Relaxed structures from a DFT study of Sb on Si's site at the perfect 60° dislocation in Si (Fd-3m)

They can include metastable forms and reference structures, such as a clean host or a free molecule. Learned potentials proposed many of the starting structures, and made any amorphous part.

The defect in the dipole's cell (SbSi575, charge +1), relaxed in r2SCAN:
576
Lattice="18.2425 -18.9558 -1.0481 21.6862 18.9558 0.6063 0 0 15.3992" pbc="T T T"
Si 23.825 -0.408 -0.183
Si 25.962 0.44 -0.193
Si 17.627 -2.767 -0.061
Si 19.821 -16.198 0.008
Si 22.107 -15.401 0.021
Si 22.259 -5.928 0.049
Si 15.477 -3.6 0.007
Si 22.106 -3.563 -0.034
Si 24.314 -2.744 -0.014
Si 15.48 -15.431 0.064
Si 15.636 -13.081 0.133
Si 22.272 -13.033 0.07
Si 17.841 -12.25 0.087
Si 24.546 -12.271 0.111
Si 17.889 -9.891 0.106
Si 24.591 -9.876 0.108
Si 20.1 -9.087 0.081
Si 13.5 -6.834 0.144
Si 20.047 -6.724 0.05
Si 26.84 -6.65 0.122
Si 15.641 -5.953 0.086
Si 29.093 -3.303 0.139
Si 11.3 -3.18 0.142
Si 13.542 -9.151 0.174
Si 26.846 -9.075 0.167
Si 29.091 -5.757 0.185
Si 11.343 -9.881 0.341
Si 31.534 -2.63 0.348
Si 10.892 -0.932 0.331
Si 32.227 -0.322 0.443
Si 9.131 -6.141 0.481
Si 38.794 -0.421 0.509
Si 34.501 0.401 0.513
Si 6.916 -6.782 0.603
Si 9.145 -3.856 0.586
Si 34.947 2.735 0.727
Si 5.001 -2.737 0.754
Si 30.794 3.843 0.894
Si 33.026 6.77 0.878
Si 5.438 -0.404 0.968
Si 7.713 0.312 1.038
Si 1.145 0.415 0.971
Si 30.812 6.128 1
Si 8.399 2.621 1.133
Si 28.606 9.868 1.139
Si 29.045 0.916 1.15
Si 28.64 3.164 1.339
Si 10.84 3.288 1.341
Si 10.837 5.741 1.296
Si 26.446 6.817 1.336
Si 13.076 9.059 1.314
Si 26.408 9.135 1.307
Si 24.329 13.092 1.347
Si 17.636 5.876 1.433
Si 24.308 5.927 1.395
Si 19.89 6.501 1.433
Si 13.09 6.633 1.359
Sb 19.839 9.069 1.398
Si 15.329 9.871 1.373
Si 22.241 9.945 1.374
Si 15.378 12.264 1.37
Si 22.117 12.29 1.393
Si 17.65 13.028 1.411
Si 24.468 15.439 1.416
Si 15.609 2.707 1.495
Si 22.316 2.736 1.542
Si 17.818 3.514 1.516
Si 24.464 3.574 1.475
Si 17.829 15.398 1.46
Si 20.116 16.192 1.473
Si 13.971 -0.466 1.674
Si 20.54 -0.419 1.727
Si 16.11 0.374 1.663
Si 22.718 0.395 1.735
Si 27.185 -0.294 1.755
Si 18.756 -15.398 1.945
Si 18.756 -3.572 1.881
Si 25.543 -3.5 1.943
Si 14.375 -2.814 1.926
Si 20.94 -2.766 1.869
Si 16.52 -16.235 1.968
Si 18.928 -13.038 2.001
Si 21.166 -12.238 1.996
Si 21.218 -9.871 2.006
Si 16.795 -9.099 2.036
Si 23.455 -9.082 2.023
Si 16.737 -6.746 2.012
Si 23.418 -6.702 1.985
Si 18.921 -5.931 1.968
Si 25.652 -5.885 2.023
Si 12.363 -3.911 2.046
Si 27.783 -2.608 2
Si 14.576 -12.262 2.066
Si 14.612 -9.925 2.095
Si 27.968 -9.923 2.111
Si 30.223 -6.618 2.135
Si 12.436 -6.192 2.122
Si 32.51 -5.875 2.245
Si 10.241 -9.163 2.305
Si 32.635 -3.489 2.281
Si 34.982 -2.756 2.346
Si 31.167 0.714 2.265
Si 10.231 -6.863 2.366
Si 35.498 -0.426 2.434
Si 8.128 -2.95 2.547
Si 37.769 0.383 2.453
Si 5.872 -5.959 2.552
Si 5.941 -3.633 2.648
Si 33.955 3.616 2.669
Si 10.846 -0.899 2.776
Si 31.752 2.938 2.761
Si 34.056 5.945 2.774
Si 2.189 -0.392 2.898
Si 4.479 0.408 2.937
Si 8.569 -0.668 2.959
Si 4.952 2.744 2.994
Si 29.72 6.828 2.975
Si 29.703 9.131 3.036
Si 7.298 3.465 3.06
Si 7.417 5.856 3.093
Si 27.555 6.047 3.243
Si 9.706 6.598 3.197
Si 11.955 9.904 3.221
Si 25.34 9.941 3.235
Si 12.145 2.62 3.323
Si 14.277 5.871 3.306
Si 23.202 6.718 3.316
Si 16.432 9.063 3.323
Si 23.177 9.074 3.327
Si 18.763 12.277 3.349
Si 25.351 12.268 3.262
Si 21.019 13.038 3.34
Si 25.562 2.793 3.419
Si 14.393 3.487 3.386
Si 27.647 3.722 3.371
Si 21.03 5.877 3.399
Si 16.514 6.682 3.355
Si 21.19 15.4 3.389
Si 23.436 16.226 3.372
Si 12.69 0.302 3.503
Si 18.991 2.737 3.466
Si 21.183 3.522 3.459
Si 18.625 9.927 3.485
Si 17.22 -0.431 3.632
Si 19.384 0.39 3.625
Si 23.929 -0.396 3.684
Si 26.094 0.485 3.684
Si 22.109 -3.557 3.815
Si 17.634 -2.772 3.796
Si 24.325 -2.743 3.838
Si 19.821 -16.194 3.859
Si 15.465 -15.43 3.9
Si 22.103 -15.393 3.87
Si 22.27 -13.028 3.919
Si 17.84 -12.251 3.935
Si 20.1 -9.086 3.929
Si 20.049 -6.721 3.897
Si 15.641 -5.959 3.942
Si 22.262 -5.924 3.897
Si 15.487 -3.605 3.852
Si 11.223 -2.999 3.856
Si 15.63 -13.077 3.971
Si 24.543 -12.267 3.958
Si 17.888 -9.891 3.954
Si 24.589 -9.875 3.956
Si 26.844 -9.076 4.016
Si 13.513 -6.874 4.049
Si 26.836 -6.651 3.97
Si 29.085 -5.761 4.031
Si 29.078 -3.311 3.981
Si 13.545 -9.184 4.053
Si 11.34 -9.905 4.197
Si 31.5 -2.636 4.188
Si 32.057 -0.3 4.205
Si 9.141 -6.095 4.319
Si 34.4 0.413 4.322
Si 6.927 -6.754 4.446
Si 9.137 -3.797 4.411
Si 38.805 -0.425 4.365
Si 5.018 -2.745 4.621
Si 34.922 2.737 4.559
Si 33.016 6.743 4.736
Si 1.133 0.422 4.817
Si 30.802 3.784 4.77
Si 5.536 -0.42 4.858
Si 30.803 6.083 4.862
Si 7.88 0.289 4.976
Si 8.431 2.625 4.994
Si 28.614 9.893 4.987
Si 26.43 6.857 5.132
Si 26.413 9.168 5.138
Si 10.854 3.295 5.201
Si 10.842 5.745 5.151
Si 24.303 5.939 5.243
Si 13.091 6.634 5.213
Si 13.069 9.059 5.171
Si 15.317 9.864 5.243
Si 22.054 9.888 5.234
Si 15.383 12.258 5.225
Si 24.315 13.07 5.212
Si 15.608 2.719 5.344
Si 28.717 2.984 5.325
Si 24.451 3.583 5.33
Si 17.668 5.898 5.292
Si 19.879 6.696 5.292
Si 19.848 9.064 5.296
Si 22.104 12.247 5.253
Si 17.651 13.04 5.28
Si 17.829 15.401 5.317
Si 24.475 15.424 5.282
Si 20.116 16.191 5.325
Si 22.31 2.736 5.397
Si 17.824 3.531 5.369
Si 13.843 -0.506 5.498
Si 16.009 0.371 5.499
Si 20.552 -0.42 5.559
Si 22.718 0.396 5.555
Si 18.76 -3.575 5.734
Si 20.943 -2.766 5.72
Si 27.247 -0.32 5.679
Si 16.505 -16.23 5.81
Si 18.748 -15.401 5.793
Si 21.163 -12.241 5.847
Si 23.414 -6.707 5.836
Si 18.929 -5.933 5.819
Si 12.293 -3.739 5.81
Si 25.54 -3.51 5.797
Si 14.379 -2.813 5.764
Si 18.923 -13.041 5.851
Si 14.594 -12.275 5.922
Si 21.214 -9.873 5.856
Si 16.801 -9.097 5.887
Si 23.452 -9.086 5.872
Si 16.746 -6.743 5.863
Si 12.389 -6.064 5.938
Si 25.648 -5.892 5.875
Si 27.785 -2.639 5.859
Si 14.631 -9.95 5.955
Si 27.965 -9.918 5.962
Si 30.222 -6.611 5.984
Si 10.246 -9.144 6.146
Si 32.51 -5.865 6.091
Si 32.634 -3.473 6.122
Si 10.224 -6.842 6.206
Si 34.978 -2.744 6.192
Si 35.458 -0.41 6.247
Si 31.369 0.657 6.222
Si 37.748 0.389 6.284
Si 5.886 -5.956 6.407
Si 8.188 -2.95 6.42
Si 29.091 0.883 6.405
Si 5.984 -3.626 6.512
Si 33.999 3.626 6.532
Si 31.813 2.938 6.634
Si 34.074 5.951 6.629
Si 2.169 -0.391 6.728
Si 4.439 0.419 6.746
Si 4.95 2.749 6.835
Si 29.71 6.849 6.814
Si 8.77 -0.726 6.916
Si 7.298 3.48 6.9
Si 7.415 5.866 6.938
Si 29.709 9.149 6.879
Si 9.704 6.604 7.046
Si 27.575 3.892 7.135
Si 27.505 6.174 7.06
Si 23.149 9.083 7.148
Si 11.95 9.909 7.074
Si 25.332 9.914 7.087
Si 25.367 12.251 7.116
Si 12.149 2.59 7.181
Si 14.39 3.48 7.238
Si 14.277 5.865 7.159
Si 21.019 5.909 7.218
Si 16.511 6.684 7.199
Si 23.201 6.729 7.169
Si 16.473 9.064 7.162
Si 18.709 9.863 7.194
Si 18.77 12.232 7.188
Si 21.009 13.032 7.183
Si 21.182 15.392 7.237
Si 23.419 16.228 7.214
Si 18.996 2.742 7.314
Si 25.564 2.792 7.256
Si 21.18 3.547 7.302
Si 17.22 -0.423 7.447
Si 12.753 0.277 7.426
Si 23.825 -0.408 7.521
Si 19.397 0.394 7.455
Si 25.962 0.441 7.507
Si 17.627 -2.764 7.639
Si 19.82 -16.199 7.707
Si 22.106 -15.401 7.721
Si 22.259 -5.928 7.749
Si 15.478 -3.599 7.707
Si 22.106 -3.563 7.667
Si 24.314 -2.744 7.687
Si 15.481 -15.43 7.764
Si 15.636 -13.08 7.833
Si 22.271 -13.033 7.77
Si 24.545 -12.271 7.811
Si 17.841 -12.25 7.787
Si 17.889 -9.891 7.806
Si 24.588 -9.877 7.808
Si 20.1 -9.087 7.781
Si 13.501 -6.833 7.844
Si 20.047 -6.724 7.75
Si 26.839 -6.65 7.821
Si 15.642 -5.951 7.786
Si 29.092 -3.302 7.839
Si 11.3 -3.179 7.842
Si 13.544 -9.151 7.873
Si 26.842 -9.075 7.867
Si 29.09 -5.756 7.885
Si 11.346 -9.881 8.041
Si 31.532 -2.629 8.048
Si 10.893 -0.931 8.03
Si 32.227 -0.321 8.143
Si 9.131 -6.141 8.181
Si 38.793 -0.421 8.209
Si 34.5 0.406 8.213
Si 6.916 -6.782 8.302
Si 9.145 -3.856 8.286
Si 34.947 2.739 8.426
Si 4.992 -2.744 8.454
Si 30.795 3.843 8.594
Si 33.026 6.77 8.577
Si 5.435 -0.409 8.667
Si 7.71 0.31 8.737
Si 1.144 0.415 8.671
Si 30.812 6.128 8.699
Si 29.045 0.916 8.85
Si 8.398 2.619 8.832
Si 28.601 9.868 8.839
Si 28.641 3.164 9.038
Si 10.84 3.287 9.041
Si 10.837 5.741 8.995
Si 26.44 6.818 9.036
Si 13.079 9.059 9.013
Si 26.402 9.136 9.007
Si 24.305 13.072 9.047
Si 17.675 5.907 9.132
Si 24.299 5.934 9.094
Si 13.088 6.633 9.059
Si 19.885 6.706 9.131
Si 19.841 9.07 9.099
Si 15.334 9.864 9.073
Si 22.05 9.881 9.075
Si 22.099 12.24 9.093
Si 15.386 12.259 9.069
Si 17.659 13.028 9.11
Si 24.459 15.423 9.116
Si 15.62 2.721 9.195
Si 22.312 2.743 9.242
Si 17.828 3.541 9.215
Si 24.46 3.581 9.174
Si 17.828 15.397 9.159
Si 20.115 16.193 9.173
Si 13.975 -0.46 9.374
Si 20.54 -0.417 9.427
Si 16.114 0.385 9.363
Si 22.716 0.4 9.435
Si 27.185 -0.293 9.455
Si 18.756 -15.397 9.644
Si 18.756 -3.571 9.58
Si 25.544 -3.502 9.643
Si 14.377 -2.809 9.626
Si 20.94 -2.765 9.569
Si 16.52 -16.235 9.668
Si 18.928 -13.038 9.701
Si 21.166 -12.238 9.696
Si 21.217 -9.871 9.706
Si 16.796 -9.098 9.736
Si 23.454 -9.082 9.723
Si 16.738 -6.745 9.712
Si 23.418 -6.702 9.685
Si 18.922 -5.93 9.667
Si 25.652 -5.886 9.722
Si 12.365 -3.908 9.746
Si 27.783 -2.608 9.7
Si 14.576 -12.261 9.766
Si 14.613 -9.925 9.795
Si 27.965 -9.923 9.808
Si 30.222 -6.618 9.833
Si 12.438 -6.19 9.822
Si 32.511 -5.875 9.939
Si 10.243 -9.162 10.003
Si 32.634 -3.488 9.979
Si 34.979 -2.749 10.04
Si 31.167 0.714 9.965
Si 10.232 -6.862 10.065
Si 35.497 -0.421 10.132
Si 5.869 -5.961 10.25
Si 8.127 -2.95 10.246
Si 37.768 0.385 10.152
Si 5.94 -3.634 10.347
Si 33.955 3.617 10.369
Si 10.846 -0.899 10.475
Si 31.752 2.938 10.46
Si 34.056 5.946 10.474
Si 2.189 -0.395 10.596
Si 4.478 0.407 10.635
Si 8.569 -0.669 10.658
Si 4.951 2.744 10.693
Si 29.719 6.828 10.674
Si 29.706 9.131 10.731
Si 7.298 3.465 10.759
Si 7.416 5.855 10.792
Si 27.554 6.047 10.94
Si 9.704 6.597 10.896
Si 11.949 9.904 10.914
Si 25.314 9.939 10.924
Si 12.147 2.622 11.021
Si 14.281 5.873 11.004
Si 16.515 6.689 11.04
Si 23.192 6.726 11.017
Si 16.475 9.069 11.003
Si 23.143 9.081 10.989
Si 18.713 9.866 11.004
Si 18.773 12.235 11.029
Si 25.349 12.264 10.956
Si 21.013 13.035 11.025
Si 25.561 2.795 11.115
Si 14.393 3.49 11.083
Si 21.175 3.551 11.145
Si 27.647 3.723 11.07
Si 21.011 5.91 11.058
Si 21.19 15.395 11.085
Si 23.434 16.224 11.069
Si 12.69 0.303 11.202
Si 18.993 2.742 11.16
Si 17.221 -0.427 11.33
Si 19.385 0.395 11.323
Si 23.929 -0.398 11.38
Si 26.094 0.486 11.383
Si 22.109 -3.557 11.515
Si 17.635 -2.77 11.495
Si 24.325 -2.744 11.537
Si 19.821 -16.194 11.558
Si 15.465 -15.431 11.6
Si 22.103 -15.393 11.569
Si 22.27 -13.028 11.619
Si 17.84 -12.252 11.634
Si 20.1 -9.086 11.629
Si 20.049 -6.721 11.596
Si 15.641 -5.958 11.641
Si 22.262 -5.924 11.597
Si 15.488 -3.604 11.551
Si 11.223 -2.999 11.555
Si 15.63 -13.077 11.671
Si 24.543 -12.267 11.658
Si 17.888 -9.891 11.654
Si 24.589 -9.875 11.656
Si 26.844 -9.076 11.715
Si 13.513 -6.873 11.749
Si 26.836 -6.652 11.67
Si 29.085 -5.761 11.729
Si 29.078 -3.311 11.68
Si 13.545 -9.183 11.753
Si 11.34 -9.905 11.896
Si 31.5 -2.636 11.886
Si 32.057 -0.301 11.905
Si 9.141 -6.095 12.018
Si 34.4 0.412 12.022
Si 6.928 -6.755 12.142
Si 9.138 -3.797 12.11
Si 38.805 -0.425 12.064
Si 5.018 -2.745 12.32
Si 34.922 2.737 12.26
Si 33.016 6.743 12.436
Si 1.133 0.422 12.515
Si 30.802 3.784 12.469
Si 5.536 -0.42 12.557
Si 30.803 6.083 12.561
Si 7.88 0.289 12.675
Si 8.431 2.625 12.692
Si 28.614 9.893 12.679
Si 10.842 5.745 12.849
Si 26.43 6.857 12.83
Si 26.413 9.167 12.815
Si 10.854 3.295 12.899
Si 24.302 5.938 12.934
Si 13.091 6.634 12.907
Si 13.068 9.059 12.857
Si 19.848 9.063 12.906
Si 15.316 9.865 12.905
Si 22.055 9.888 12.919
Si 22.104 12.247 12.938
Si 15.382 12.259 12.919
Si 17.651 13.04 12.942
Si 24.315 13.07 12.906
Si 15.608 2.719 13.041
Si 28.717 2.984 13.024
Si 24.451 3.583 13.028
Si 17.668 5.899 12.976
Si 19.879 6.697 12.976
Si 17.829 15.401 13.003
Si 24.475 15.424 12.979
Si 20.116 16.19 13.018
Si 22.309 2.735 13.074
Si 17.824 3.531 13.063
Si 13.842 -0.506 13.196
Si 16.009 0.371 13.197
Si 22.718 0.396 13.247
Si 20.551 -0.42 13.256
Si 18.76 -3.575 13.433
Si 20.943 -2.766 13.419
Si 27.248 -0.321 13.378
Si 16.505 -16.231 13.51
Si 18.748 -15.401 13.493
Si 21.163 -12.241 13.547
Si 23.414 -6.707 13.536
Si 18.929 -5.933 13.518
Si 12.292 -3.739 13.509
Si 25.54 -3.511 13.496
Si 14.379 -2.813 13.463
Si 18.923 -13.041 13.551
Si 14.594 -12.276 13.622
Si 21.214 -9.873 13.556
Si 16.801 -9.097 13.587
Si 23.453 -9.086 13.573
Si 16.746 -6.743 13.562
Si 12.389 -6.064 13.638
Si 25.649 -5.893 13.575
Si 27.786 -2.639 13.558
Si 14.63 -9.95 13.654
Si 27.969 -9.918 13.66
Si 30.222 -6.612 13.682
Si 10.244 -9.144 13.844
Si 32.509 -5.865 13.785
Si 32.634 -3.474 13.82
Si 10.223 -6.842 13.905
Si 34.981 -2.75 13.886
Si 35.459 -0.414 13.945
Si 31.369 0.657 13.922
Si 37.749 0.387 13.983
Si 5.89 -5.954 14.105
Si 8.19 -2.949 14.119
Si 29.091 0.883 14.105
Si 5.986 -3.624 14.21
Si 33.999 3.624 14.233
Si 31.813 2.938 14.334
Si 34.073 5.95 14.329
Si 2.169 -0.389 14.426
Si 4.439 0.42 14.445
Si 4.95 2.75 14.534
Si 29.711 6.849 14.513
Si 8.771 -0.725 14.615
Si 7.298 3.48 14.599
Si 7.416 5.866 14.637
Si 29.706 9.149 14.574
Si 9.705 6.604 14.745
Si 18.622 9.926 14.712
Si 27.575 3.891 14.833
Si 27.507 6.174 14.756
Si 16.428 9.059 14.841
Si 23.184 9.076 14.809
Si 11.956 9.909 14.768
Si 25.36 9.916 14.774
Si 25.37 12.254 14.809
Si 12.148 2.589 14.879
Si 14.389 3.477 14.935
Si 14.273 5.863 14.856
Si 21.036 5.876 14.878
Si 16.51 6.677 14.884
Si 23.211 6.721 14.871
Si 18.76 12.274 14.869
Si 21.015 13.034 14.868
Si 21.182 15.396 14.934
Si 23.421 16.23 14.911
Si 18.994 2.737 15.008
Si 25.564 2.79 14.953
Si 21.188 3.52 14.99
Si 17.219 -0.426 15.145
Si 12.752 0.276 15.125
Si 19.396 0.39 15.153
